Relaxed structures from a DFT study of these cases:
- tetrakis(dimethylamido)hafnium adsorbed on a full inhibitor layer of butylphosphonic acid (bound by BuPO3H2 + H* → PC4H10O3* + H2; 5.1 per nm²) on Si(100)-(2×1), with one H on each dimer atom
- the reaction [C4H9O3P]H* + Hf(NMe2)4 → [C4H9O3P]Hf(NMe2)3* + HNMe2 (Hf(NMe2)4 = tetrakis(dimethylamido)hafnium) at a full inhibitor layer of butylphosphonic acid (bound by BuPO3H2 + H* → PC4H10O3* + H2; 5.1 per nm²) on Si(100)-(2×1), with one H on each dimer atom
- the reaction Si-H* + Hf(NMe2)4 → Si-NMe2* + HfH(NMe2)3 (Hf(NMe2)4 = tetrakis(dimethylamido)hafnium) at a full inhibitor layer of butylphosphonic acid (bound by BuPO3H2 + H* → PC4H10O3* + H2; 5.1 per nm²) on Si(100)-(2×1), with one H on each dimer atom
- the reaction Si-H* + Hf(NMe2)4 → Si-Hf(NMe2)3* + HNMe2 (Hf(NMe2)4 = tetrakis(dimethylamido)hafnium) at a full inhibitor layer of butylphosphonic acid (bound by BuPO3H2 + H* → PC4H10O3* + H2; 5.1 per nm²) on Si(100)-(2×1), with one H on each dimer atom
- tetrakis(dimethylamido)hafnium adsorbed on a full inhibitor layer of butylphosphonic acid (bound by BuPO3H2 + H* → PC4H10O3* + H2; 5.1 per nm²), less one molecule per cell, on Si(100)-(2×1), with one H on each dimer atom
- the reaction [C4H9O3P]H* + Hf(NMe2)4 → [C4H9O3P]Hf(NMe2)3* + HNMe2 (Hf(NMe2)4 = tetrakis(dimethylamido)hafnium) at a full inhibitor layer of butylphosphonic acid (bound by BuPO3H2 + H* → PC4H10O3* + H2; 5.1 per nm²), less one molecule per cell, on Si(100)-(2×1), with one H on each dimer atom
- the reaction Si-H* + Hf(NMe2)4 → Si-NMe2* + HfH(NMe2)3 (Hf(NMe2)4 = tetrakis(dimethylamido)hafnium) at a full inhibitor layer of butylphosphonic acid (bound by BuPO3H2 + H* → PC4H10O3* + H2; 5.1 per nm²), less one molecule per cell, on Si(100)-(2×1), with one H on each dimer atom
- the reaction Si-H* + Hf(NMe2)4 → Si-Hf(NMe2)3* + HNMe2 (Hf(NMe2)4 = tetrakis(dimethylamido)hafnium) at a full inhibitor layer of butylphosphonic acid (bound by BuPO3H2 + H* → PC4H10O3* + H2; 5.1 per nm²), less one molecule per cell, on Si(100)-(2×1), with one H on each dimer atom

They can include metastable forms and reference structures, such as a clean host or a free molecule. Learned potentials proposed many of the starting structures, and made any amorphous part.

A slab (C32H102HfN4O18P6Si56), relaxed in r2SCAN+rVV10 with the first 32 atoms held:
219
Lattice="10.8715 0 0 0 10.8715 0 0 0 37.5" pbc="T T F"
H 0.806 0.806 6.005
H 6.239 0.804 6
H 1.912 1.912 6.005
H 7.35 1.914 6
H 3.524 3.524 6.005
H 8.957 3.522 6
H 4.63 4.63 6.005
H 10.068 4.632 6
H 0.804 6.239 6
H 6.242 6.242 6.005
H 7.348 7.348 6.005
H 1.914 7.35 6
H 3.522 8.957 6
H 8.959 8.959 6.005
H 4.632 10.068 6
H 10.066 10.066 6.005
Si 0 0 6.928
Si 5.436 0 6.928
Si 2.718 2.718 6.928
Si 8.154 2.718 6.928
Si 0 5.436 6.928
Si 5.436 5.436 6.928
Si 2.718 8.154 6.928
Si 8.154 8.154 6.928
Si 4.077 1.359 8.287
Si 9.513 1.359 8.287
Si 1.359 4.077 8.287
Si 6.795 4.077 8.287
Si 4.077 6.795 8.287
Si 9.513 6.795 8.287
Si 1.359 9.513 8.287
Si 6.795 9.513 8.287
Si 5.457 2.7 9.641
Si 10.839 2.749 9.636
Si 2.692 5.456 9.646
Si 0.023 8.124 9.642
Si 5.424 8.174 9.644
Si 2.749 10.842 9.633
Si 8.137 0.013 9.652
Si 8.163 5.428 9.651
Si 1.358 1.356 10.882
Si 4.075 4.078 10.924
Si 9.516 9.49 10.934
Si 6.792 6.809 10.958
Si 6.798 1.367 11.072
Si 9.501 4.089 11.074
Si 1.345 6.783 11.085
Si 4.095 9.514 11.071
Si 0.016 0.003 12.209
Si 2.704 2.7 12.211
Si 5.416 5.442 12.264
Si 8.179 8.142 12.305
Si 2.733 8.144 12.445
Si 5.442 0.018 12.474
Si 8.143 2.737 12.47
Si 10.854 5.422 12.496
Si 9.61 1.317 13.67
Si 3.999 1.44 13.705
Si 1.416 3.968 13.694
Si 6.699 4.14 13.738
Si 1.354 9.604 13.675
Si 4.112 6.739 13.752
Si 9.453 6.822 13.823
Si 6.886 9.505 13.754
Si 0.505 2.182 14.948
Si 4.888 3.225 14.939
Si 3.162 4.922 14.938
Si 5.938 7.703 14.889
Si 10.447 8.692 14.858
Si 8.77 10.387 14.893
Si 2.248 0.496 14.958
Si 7.576 5.934 14.986
H 0.024 2.526 16.304
H 5.276 2.773 16.293
O 2.449 5.291 16.425
O 5.547 8.255 16.438
O 0.035 8.51 16.486
O 2.811 10.833 16.454
O 8.816 10.767 16.52
O 7.694 5.551 16.606
O 10.359 6.075 16.712
O 8.283 3.13 16.987
O 4.956 5.905 17.049
O 2.634 2.929 17.218
H 0.112 5.078 17.346
H 7.417 2.007 17.382
P 10.256 7.405 17.405
P 4.816 7.331 17.495
O 3.331 7.697 17.532
P 2.172 4.304 17.608
P 7.707 4.357 17.614
O 8.775 7.785 17.618
H 5.622 4.875 17.667
O 7.034 1.13 17.773
P 8.237 0.168 17.946
H 1.897 1.948 17.925
O 0.659 4.351 17.916
P 2.694 0.033 18.019
H 2.932 8.574 18.021
O 6.235 4.131 18.073
H 8.415 8.675 18.085
H 4.486 1.571 18.236
H 5.032 10.783 18.279
O 1.599 1.062 18.391
H 9.74 1.933 18.412
O 2.337 9.576 18.615
O 7.809 9.771 18.621
H 10.439 0.363 18.715
C 4.258 0.587 18.652
H 1.318 7.371 18.705
C 9.539 0.958 18.862
H 5.886 8.811 18.935
H 8.656 5.999 19.015
H 6.611 7.243 19.005
C 0.258 7.366 18.962
C 5.64 7.75 19.026
H 4.026 4.538 19.057
H 9.545 4.481 19.135
C 2.972 4.815 19.127
C 8.545 4.919 19.113
H 2.912 5.9 19.22
H 0.042 6.376 19.378
H 0.191 9.424 19.565
C 10.834 8.448 19.992
H 2.171 3.063 20.127
C 4.246 0.617 20.184
C 9.2 1.072 20.347
H 5.842 2.042 20.328
C 2.324 4.128 20.335
H 6.756 5.032 20.307
C 4.906 7.509 20.338
H 3.906 7.953 20.283
H 9.771 8.449 20.261
H 6.358 0.373 20.405
C 7.769 4.628 20.4
H 3.453 1.29 20.535
H 8.223 1.549 20.471
H 7.644 3.55 20.542
H 1.325 4.545 20.501
H 4.768 6.439 20.519
H 3.995 10.495 20.572
H 10.333 2.864 20.692
H 9.101 0.068 20.776
C 5.585 1.065 20.753
H 1.812 7.87 20.916
H 0.344 1.395 21.036
C 10.232 1.867 21.136
C 0.829 8.236 21.234
H 5.898 9.171 21.271
H 4.164 3.876 21.419
H 8.617 6.297 21.462
C 5.664 8.128 21.509
H 1.557 10.252 21.45
C 3.157 4.273 21.602
C 8.422 5.231 21.638
H 6.632 7.625 21.62
H 9.4 4.766 21.811
H 3.284 5.336 21.834
H 0.397 7.442 21.857
C 1.022 9.506 22.044
C 5.591 1.128 22.274
H 0.066 9.943 22.344
H 4.859 1.849 22.646
C 9.836 1.979 22.601
H 2.366 2.5 22.563
H 5.347 0.156 22.712
H 6.573 1.422 22.655
H 8.844 2.429 22.698
H 6.569 5.56 22.709
H 3.924 8.586 22.709
H 8.416 9.644 22.727
C 2.52 3.56 22.784
C 4.875 8.055 22.806
C 7.531 5.064 22.863
H 1.543 3.993 23.018
H 1.599 9.321 22.954
H 9.796 0.994 23.076
H 7.323 4.009 23.057
H 4.646 7.019 23.074
H 9.417 8.219 23.058
H 10.534 2.596 23.171
H 2.004 6.488 23.49
C 8.701 8.915 23.503
H 5.423 8.5 23.64
H 3.137 3.629 23.683
H 7.985 5.487 23.76
H 10.481 5.771 23.824
H 7.79 8.346 23.752
H 2.769 0.513 24.047
H 1.038 0.88 24.059
H 8.012 0.395 24.577
C 1.992 6.772 24.554
C 1.89 0.646 24.697
H 2.713 7.581 24.686
N 9.262 9.56 24.671
C 10.574 6.126 24.863
N 0.677 7.189 24.98
H 2.35 5.901 25.125
H 9.581 6.474 25.172
H 2.091 1.522 25.334
C 8.303 10.467 25.273
H 10.83 5.255 25.486
N 1.627 10.333 25.475
H 7.379 9.946 25.573
Hf 0.097 9.013 25.662
H 3.659 9.767 25.714
H 8.72 0.068 26.167
C 2.757 9.971 26.311
H 2.539 9.067 26.897
H 3.008 10.764 27.031
H 9.712 6.991 27.582
N 10.506 8.936 27.649
H 0.37 10.853 28.085
C 9.883 7.802 28.295
C 10.753 10.012 28.584
H 8.909 8.067 28.736
H 9.819 10.385 29.033
H 10.508 7.398 29.106
H 0.531 9.692 29.414

A slab (C32H102HfN4O18P6Si56), relaxed in r2SCAN+rVV10 with the first 32 atoms held:
219
Lattice="10.8715 0 0 0 10.8715 0 0 0 37.5" pbc="T T F"
H 0.806 0.806 6.005
H 6.239 0.804 6
H 1.912 1.912 6.005
H 7.35 1.914 6
H 3.524 3.524 6.005
H 8.957 3.522 6
H 4.63 4.63 6.005
H 10.068 4.632 6
H 0.804 6.239 6
H 6.242 6.242 6.005
H 7.348 7.348 6.005
H 1.914 7.35 6
H 3.522 8.957 6
H 8.959 8.959 6.005
H 4.632 10.068 6
H 10.066 10.066 6.005
Si 0 0 6.928
Si 5.436 0 6.928
Si 2.718 2.718 6.928
Si 8.154 2.718 6.928
Si 0 5.436 6.928
Si 5.436 5.436 6.928
Si 2.718 8.154 6.928
Si 8.154 8.154 6.928
Si 4.077 1.359 8.287
Si 9.513 1.359 8.287
Si 1.359 4.077 8.287
Si 6.795 4.077 8.287
Si 4.077 6.795 8.287
Si 9.513 6.795 8.287
Si 1.359 9.513 8.287
Si 6.795 9.513 8.287
Si 5.457 2.7 9.641
Si 10.84 2.749 9.637
Si 2.693 5.456 9.646
Si 0.023 8.123 9.642
Si 5.425 8.174 9.645
Si 2.748 10.843 9.633
Si 8.137 0.013 9.652
Si 8.163 5.428 9.651
Si 1.358 1.357 10.883
Si 4.075 4.077 10.924
Si 9.517 9.49 10.933
Si 6.792 6.808 10.958
Si 6.798 1.368 11.072
Si 9.501 4.089 11.074
Si 1.345 6.783 11.085
Si 4.094 9.513 11.07
Si 0.017 0.003 12.209
Si 2.704 2.7 12.213
Si 5.416 5.44 12.265
Si 8.181 8.141 12.303
Si 2.733 8.144 12.446
Si 5.44 0.019 12.471
Si 8.143 2.737 12.47
Si 10.855 5.422 12.497
Si 9.61 1.317 13.669
Si 3.999 1.44 13.707
Si 1.416 3.968 13.697
Si 6.699 4.14 13.741
Si 6.885 9.504 13.745
Si 1.355 9.603 13.677
Si 4.11 6.736 13.753
Si 9.456 6.822 13.823
Si 0.505 2.182 14.949
Si 4.888 3.226 14.941
Si 3.161 4.922 14.944
Si 5.938 7.704 14.883
Si 10.447 8.693 14.861
Si 8.766 10.385 14.884
Si 2.248 0.497 14.961
Si 7.576 5.937 14.984
H 0.025 2.529 16.305
H 5.273 2.774 16.295
O 2.446 5.288 16.432
O 5.55 8.255 16.433
O 0.031 8.52 16.492
O 2.811 10.835 16.457
O 8.797 10.762 16.51
O 7.696 5.564 16.607
O 10.362 6.086 16.731
O 8.281 3.142 16.979
O 4.954 5.902 17.028
O 2.627 2.928 17.227
H 7.414 2.02 17.37
H 0.115 5.091 17.366
P 10.256 7.419 17.418
P 4.82 7.325 17.486
O 3.336 7.695 17.532
P 2.172 4.305 17.62
P 7.706 4.366 17.612
O 8.774 7.795 17.63
H 5.62 4.88 17.655
O 7.028 1.144 17.761
P 8.226 0.177 17.936
H 1.903 1.947 17.935
O 0.661 4.361 17.935
P 2.697 0.029 18.024
H 2.936 8.572 18.023
O 6.235 4.143 18.073
H 8.412 8.685 18.091
H 4.496 1.561 18.235
H 5.035 10.769 18.278
O 1.605 1.059 18.403
H 9.742 1.936 18.371
O 2.34 9.57 18.615
O 7.797 9.786 18.621
H 10.435 0.364 18.678
C 4.266 0.578 18.652
H 1.315 7.39 18.732
C 9.54 0.966 18.831
H 5.915 8.785 18.925
H 8.652 6.006 19.01
H 6.613 7.205 18.998
C 0.252 7.387 18.979
C 5.651 7.729 19.016
H 4.038 4.533 19.052
H 9.548 4.492 19.129
C 2.985 4.809 19.136
C 8.545 4.925 19.11
H 2.925 5.893 19.234
H 0.032 6.399 19.396
H 0.189 9.447 19.583
C 10.818 8.471 20.005
H 2.145 3.061 20.116
C 4.26 0.609 20.185
C 9.226 1.097 20.319
H 5.861 2.026 20.328
C 2.351 4.112 20.347
H 6.759 5.027 20.311
C 4.906 7.501 20.324
H 3.906 7.944 20.254
H 9.75 8.479 20.255
H 6.373 0.356 20.386
C 7.778 4.638 20.403
H 3.474 1.287 20.538
H 8.251 1.576 20.456
H 4.766 6.434 20.515
H 10.362 2.894 20.625
H 7.669 3.56 20.56
H 1.377 4.566 20.56
H 4.001 10.488 20.574
C 5.605 1.046 20.748
H 9.134 0.099 20.762
H 0.384 1.428 20.948
H 1.788 7.926 20.958
C 10.276 1.899 21.075
H 5.893 9.171 21.249
C 0.787 8.251 21.263
H 4.208 3.731 21.359
H 8.61 6.334 21.427
C 5.645 8.134 21.499
C 3.233 4.179 21.588
C 8.433 5.269 21.626
H 6.603 7.624 21.646
H 1.425 10.29 21.556
H 9.421 4.822 21.795
H 3.43 5.228 21.841
H 0.362 7.429 21.852
C 0.915 9.501 22.116
C 5.627 1.097 22.269
H 10.808 9.881 22.419
H 2.374 2.433 22.549
H 6.614 1.386 22.641
C 9.926 2.012 22.55
H 3.86 8.602 22.621
H 5.386 0.121 22.701
H 4.9 1.814 22.657
H 8.943 2.473 22.682
H 6.582 5.567 22.708
C 2.601 3.478 22.781
C 4.813 8.086 22.77
H 8.343 9.642 22.811
C 7.563 5.112 22.866
H 9.888 1.023 23.014
H 1.489 9.308 23.026
H 10.651 2.612 23.104
H 1.664 3.965 23.064
H 7.397 4.057 23.1
H 4.585 7.055 23.054
H 9.104 8.087 23.189
H 2.021 6.542 23.339
H 5.319 8.559 23.615
C 8.52 8.907 23.614
H 3.257 3.492 23.654
H 8.011 5.584 23.742
H 10.536 5.617 23.845
H 7.537 8.506 23.902
H 0.871 0.642 24.286
H 2.628 0.478 24.412
C 2.038 6.819 24.405
H 2.69 7.686 24.513
H 8.321 0.538 24.561
N 9.213 9.494 24.738
H 2.495 5.976 24.948
C 10.713 5.972 24.872
N 0.72 7.123 24.903
C 1.692 0.503 24.992
H 9.736 6.216 25.307
C 8.496 10.619 25.304
H 0.252 5.127 25.447
H 1.739 1.392 25.64
Hf 10.85 8.816 25.741
H 7.514 10.328 25.709
N 1.513 10.159 25.755
H 9.068 0.201 26.124
H 3.569 9.886 26.163
C 2.603 9.958 26.688
H 2.47 9.034 27.259
H 2.686 10.781 27.413
N 10.354 8.268 27.649
H 1.119 6.957 27.802
H 8.592 9.399 27.829
C 0.289 7.333 28.406
C 9.212 8.715 28.413
H 10.57 6.463 28.734
H 8.572 7.871 28.717
H 0.713 7.795 29.311
H 9.513 9.239 29.333

A slab (C32H102HfN4O18P6Si56), relaxed in r2SCAN+rVV10 with the first 32 atoms held:
219
Lattice="10.8715 0 0 0 10.8715 0 0 0 37.5" pbc="T T F"
H 0.806 0.806 6.005
H 6.239 0.804 6
H 1.912 1.912 6.005
H 7.35 1.914 6
H 3.524 3.524 6.005
H 8.957 3.522 6
H 4.63 4.63 6.005
H 10.068 4.632 6
H 0.804 6.239 6
H 6.242 6.242 6.005
H 7.348 7.348 6.005
H 1.914 7.35 6
H 3.522 8.957 6
H 8.959 8.959 6.005
H 4.632 10.068 6
H 10.066 10.066 6.005
Si 0 0 6.928
Si 5.436 0 6.928
Si 2.718 2.718 6.928
Si 8.154 2.718 6.928
Si 0 5.436 6.928
Si 5.436 5.436 6.928
Si 2.718 8.154 6.928
Si 8.154 8.154 6.928
Si 4.077 1.359 8.287
Si 9.513 1.359 8.287
Si 1.359 4.077 8.287
Si 6.795 4.077 8.287
Si 4.077 6.795 8.287
Si 9.513 6.795 8.287
Si 1.359 9.513 8.287
Si 6.795 9.513 8.287
Si 5.457 2.7 9.642
Si 10.839 2.749 9.637
Si 2.692 5.456 9.647
Si 0.022 8.124 9.643
Si 5.425 8.174 9.646
Si 2.748 10.843 9.635
Si 8.137 0.013 9.653
Si 8.163 5.428 9.653
Si 1.358 1.356 10.885
Si 4.076 4.077 10.926
Si 9.517 9.49 10.937
Si 6.791 6.809 10.961
Si 6.798 1.367 11.075
Si 9.5 4.089 11.076
Si 1.345 6.783 11.087
Si 4.095 9.513 11.073
Si 0.016 0.004 12.213
Si 2.704 2.699 12.215
Si 5.416 5.44 12.268
Si 8.178 8.143 12.31
Si 2.733 8.144 12.448
Si 5.441 0.018 12.478
Si 8.143 2.736 12.474
Si 10.854 5.422 12.499
Si 9.61 1.317 13.676
Si 3.999 1.44 13.713
Si 1.416 3.968 13.698
Si 6.699 4.139 13.744
Si 1.356 9.605 13.68
Si 4.11 6.737 13.756
Si 9.454 6.822 13.826
Si 6.887 9.506 13.759
Si 4.888 3.227 14.946
Si 3.159 4.922 14.946
Si 5.939 7.701 14.889
Si 10.449 8.691 14.862
Si 8.772 10.388 14.902
Si 2.248 0.496 14.968
Si 0.505 2.184 14.954
Si 7.576 5.934 14.991
H 0.022 2.533 16.308
H 5.274 2.776 16.301
O 2.442 5.285 16.433
O 5.551 8.244 16.441
O 0.035 8.513 16.491
O 2.81 10.832 16.464
O 8.826 10.765 16.53
O 7.684 5.561 16.615
O 10.351 6.08 16.728
O 8.282 3.143 16.989
O 4.945 5.897 17.059
O 2.624 2.926 17.231
H 7.416 2.016 17.363
H 0.11 5.081 17.365
P 10.252 7.414 17.413
P 4.81 7.326 17.495
O 3.326 7.699 17.519
P 2.168 4.303 17.621
P 7.703 4.365 17.622
O 8.771 7.796 17.622
O 7.029 1.138 17.749
H 5.616 4.877 17.676
P 8.23 0.179 17.947
H 1.882 1.941 17.936
O 0.656 4.357 17.934
P 2.694 0.033 18.03
H 2.936 8.57 18.015
O 6.235 4.137 18.087
H 8.413 8.684 18.086
H 4.476 1.585 18.243
H 5.033 10.801 18.283
O 1.591 1.054 18.401
H 9.719 1.956 18.412
O 2.35 9.575 18.628
O 7.798 9.786 18.627
H 10.428 0.393 18.725
C 4.255 0.599 18.658
H 1.31 7.385 18.727
C 9.523 0.981 18.866
H 5.875 8.813 18.931
H 8.657 6.01 19.013
H 6.599 7.245 19.011
C 0.248 7.386 18.974
C 5.628 7.752 19.026
H 4.027 4.533 19.066
H 9.546 4.493 19.14
C 2.974 4.81 19.139
C 8.545 4.93 19.118
H 2.916 5.895 19.235
H 0.025 6.403 19.401
H 0.187 9.453 19.552
C 10.817 8.483 19.987
H 2.143 3.061 20.121
C 4.251 0.627 20.191
H 9.75 8.494 20.241
H 5.852 2.046 20.328
C 2.326 4.118 20.345
H 6.758 5.041 20.315
C 4.892 7.519 20.338
H 3.889 7.957 20.277
H 6.363 0.375 20.39
C 9.185 1.103 20.351
C 7.776 4.653 20.413
H 3.463 1.302 20.547
H 8.207 1.579 20.474
H 1.34 4.557 20.532
H 4.76 6.45 20.53
H 7.667 3.576 20.576
H 3.997 10.505 20.578
H 10.309 2.901 20.689
H 9.086 0.101 20.785
C 5.596 1.067 20.751
H 1.784 7.929 20.947
H 0.332 1.436 21.016
C 10.22 1.902 21.131
C 0.789 8.279 21.245
H 5.885 9.191 21.251
H 4.174 3.799 21.398
H 8.6 6.357 21.43
C 5.645 8.154 21.503
H 1.48 10.305 21.492
C 3.18 4.216 21.603
C 8.425 5.292 21.635
H 6.609 7.649 21.628
H 9.414 4.851 21.813
H 3.336 5.271 21.856
H 0.354 7.476 21.854
C 0.94 9.547 22.067
C 5.621 1.12 22.272
H 10.841 9.965 22.343
H 2.371 2.44 22.549
H 6.612 1.397 22.642
C 9.846 2.007 22.602
H 5.369 0.148 22.706
H 4.904 1.849 22.659
H 8.857 2.458 22.719
H 6.567 5.596 22.704
H 3.904 8.65 22.684
H 8.369 9.557 22.678
C 2.541 3.495 22.781
C 4.846 8.105 22.796
C 7.547 5.142 22.871
H 1.572 3.938 23.026
H 9.331 8.109 23.038
H 1.496 9.367 22.99
H 9.811 1.019 23.071
H 7.379 4.089 23.111
H 4.598 7.076 23.072
H 10.555 2.618 23.164
H 1.823 6.377 23.34
C 8.636 8.835 23.468
H 5.394 8.551 23.629
H 3.163 3.547 23.677
H 7.991 5.618 23.746
H 7.71 8.3 23.732
H 2.74 0.448 24.11
H 10.455 5.462 24.071
H 1.037 0.913 24.251
H 2.539 7.67 24.308
C 1.906 6.783 24.36
H 8.037 0.369 24.519
N 9.221 9.486 24.619
C 1.905 0.575 24.818
N 0.611 7.11 24.913
C 10.655 5.931 25.048
H 2.431 6.026 24.964
C 8.289 10.426 25.214
H 2.193 1.378 25.513
H 9.686 6.178 25.494
H 7.342 9.938 25.495
N 1.606 10.217 25.51
Hf 0.039 8.936 25.632
H 3.613 9.531 25.594
H 0.256 5.166 25.684
H 8.711 0.005 26.117
C 2.747 9.711 26.251
H 2.509 8.752 26.735
H 8.578 7.76 26.967
H 3.067 10.401 27.045
N 10.3 8.808 27.575
C 9.079 8.093 27.883
H 8.365 8.732 28.427
H 9.261 7.204 28.506
H 0.969 9.874 28.518
C 0.063 9.318 28.768
H 10.269 10 29.319
H 0.343 8.511 29.463

A slab (C28H93HfN4O15P5Si56), relaxed in r2SCAN+rVV10 with the first 32 atoms held:
202
Lattice="10.8715 0 0 0 10.8715 0 0 0 35" pbc="T T F"
H 0.806 0.806 6.005
H 6.239 0.804 6
H 1.912 1.912 6.005
H 7.35 1.914 6
H 3.524 3.524 6.005
H 8.957 3.522 6
H 4.63 4.63 6.005
H 10.068 4.632 6
H 0.804 6.239 6
H 6.242 6.242 6.005
H 7.348 7.348 6.005
H 1.914 7.35 6
H 3.522 8.957 6
H 8.959 8.959 6.005
H 4.632 10.068 6
H 10.066 10.066 6.005
Si 0 0 6.928
Si 5.436 0 6.928
Si 2.718 2.718 6.928
Si 8.154 2.718 6.928
Si 0 5.436 6.928
Si 5.436 5.436 6.928
Si 2.718 8.154 6.928
Si 8.154 8.154 6.928
Si 4.077 1.359 8.287
Si 9.513 1.359 8.287
Si 1.359 4.077 8.287
Si 6.795 4.077 8.287
Si 4.077 6.795 8.287
Si 9.513 6.795 8.287
Si 1.359 9.513 8.287
Si 6.795 9.513 8.287
Si 8.134 0.016 9.648
Si 5.454 2.701 9.643
Si 10.847 2.741 9.644
Si 8.169 5.419 9.643
Si 2.697 5.457 9.645
Si 0.025 8.125 9.637
Si 5.415 8.181 9.649
Si 2.744 10.85 9.639
Si 1.365 1.359 10.912
Si 4.076 4.081 10.931
Si 6.795 6.801 10.932
Si 9.518 9.494 10.92
Si 6.787 1.358 11.072
Si 9.498 4.076 11.074
Si 1.36 6.798 11.077
Si 4.086 9.53 11.085
Si 2.724 2.705 12.243
Si 0.014 10.857 12.219
Si 5.435 5.446 12.256
Si 8.161 8.148 12.264
Si 5.437 0.024 12.499
Si 8.139 2.708 12.47
Si 10.864 5.431 12.46
Si 2.718 8.173 12.466
Si 9.582 1.267 13.676
Si 1.402 3.995 13.692
Si 6.702 4.119 13.732
Si 4.132 6.762 13.73
Si 9.465 6.846 13.748
Si 6.886 9.482 13.738
Si 1.309 9.595 13.731
Si 4.018 1.454 13.768
Si 0.458 2.212 14.907
Si 3.194 4.944 14.875
Si 7.62 5.931 14.894
Si 5.967 7.677 14.898
Si 10.419 8.632 14.95
Si 8.736 10.334 14.933
Si 2.207 0.54 14.951
Si 4.897 3.267 14.987
H 10.803 2.561 16.245
H 5.173 3.055 16.428
O 2.726 5.414 16.414
H 10.801 8.308 16.356
O 2.711 0.137 16.498
O 6.03 0.614 16.475
O 7.893 2.333 16.54
O 7.854 5.547 16.497
O 5.753 8.13 16.506
O 8.458 10.744 16.545
P 7.362 0.924 17.028
O 0.369 5.162 16.966
H 8.485 2.845 17.147
O 3.397 7.97 17.348
H 10.48 4.653 17.408
P 1.793 4.759 17.475
O 1.998 3.286 17.593
P 4.851 7.609 17.686
O 5.025 6.134 17.884
H 2.85 8.706 17.879
P 2.311 0.173 18.013
H 1.239 2 17.97
P 8.241 5.296 17.983
H 9.92 6.95 18.035
O 9.215 4.15 18.087
H 8.317 7.654 18.114
O 1.019 1.03 18.176
H 3.696 2.027 18.44
H 6.098 5.485 18.415
C 8.947 6.855 18.526
O 2.082 9.658 18.534
H 4.57 0.523 18.644
C 7.484 0.911 18.815
O 6.962 4.978 18.78
H 5.337 9.6 18.847
C 3.627 1.025 18.87
H 1.794 6.623 18.939
H 9.556 0.317 18.981
C 2.121 5.583 19.026
H 9.303 2.044 19.098
H 3.209 5.598 19.132
C 5.424 8.542 19.102
H 6.823 1.716 19.161
H 6.493 8.326 19.212
H 7.044 10.84 19.155
C 8.887 1.077 19.394
C 9.079 6.985 20.038
H 10.741 8.36 20.021
H 9.173 9.129 20.046
H 0.389 4.84 20.109
C 1.478 4.892 20.229
H 1.826 3.855 20.284
H 3.621 8.489 20.282
C 3.32 1.082 20.367
H 9.658 6.143 20.429
C 4.677 8.221 20.395
H 2.311 1.485 20.51
H 8.088 6.905 20.501
C 9.741 8.289 20.464
H 4.711 7.142 20.583
H 4.303 2.955 20.745
H 3.296 0.068 20.78
C 8.873 0.985 20.914
H 5.317 1.559 21.047
H 0.105 0.518 21.137
C 4.295 1.94 21.162
H 10.607 2.237 21.245
H 8.132 3.967 21.205
H 8.511 10.865 21.212
H 8.149 1.7 21.32
H 5.779 4.732 21.344
H 1.577 6.683 21.419
H 5.329 10.03 21.369
C 10.247 1.239 21.516
C 1.832 5.621 21.523
C 5.266 8.958 21.595
H 2.919 5.585 21.657
H 6.299 8.623 21.755
C 9.822 8.414 21.98
H 8.684 5.297 22.235
C 8.258 4.283 22.252
H 6.295 6.117 22.316
H 10.303 9.344 22.285
C 5.99 5.058 22.373
H 10.392 7.586 22.41
H 8.824 8.392 22.429
H 10.229 1.173 22.608
C 3.915 1.978 22.634
H 9.002 3.619 22.71
C 1.138 5.043 22.747
H 0.053 5.137 22.664
H 3.423 9.113 22.723
H 2.892 2.346 22.759
H 1.366 3.981 22.869
H 5.06 5.008 22.946
C 4.443 8.743 22.858
N 7.012 4.246 22.992
H 3.952 0.977 23.074
H 4.379 7.68 23.106
H 4.575 2.627 23.214
H 6.435 0.886 23.43
H 7.934 10.819 23.39
H 1.446 5.557 23.661
H 4.878 9.262 23.715
C 7.228 0.463 24.058
H 9.125 5.908 24.446
H 6.77 10.566 24.702
N 7.881 1.496 24.836
Hf 7.157 3.408 24.839
H 9.746 0.501 24.95
H 3.763 4.85 25.43
C 9.211 5.729 25.52
C 8.987 0.963 25.601
H 3.494 2.355 25.576
N 5.314 3.428 25.697
H 5.381 5.534 25.662
H 10.278 5.58 25.751
H 4.939 1.375 25.887
N 8.416 4.589 25.912
C 4.715 4.719 25.971
H 8.894 6.647 26.039
C 4.461 2.335 26.102
H 9.478 1.755 26.172
H 8.658 0.186 26.309
H 4.503 4.853 27.043
H 4.245 2.37 27.181
C 8.487 4.334 27.337
H 7.853 3.482 27.612
H 9.512 4.097 27.662
H 8.146 5.199 27.927
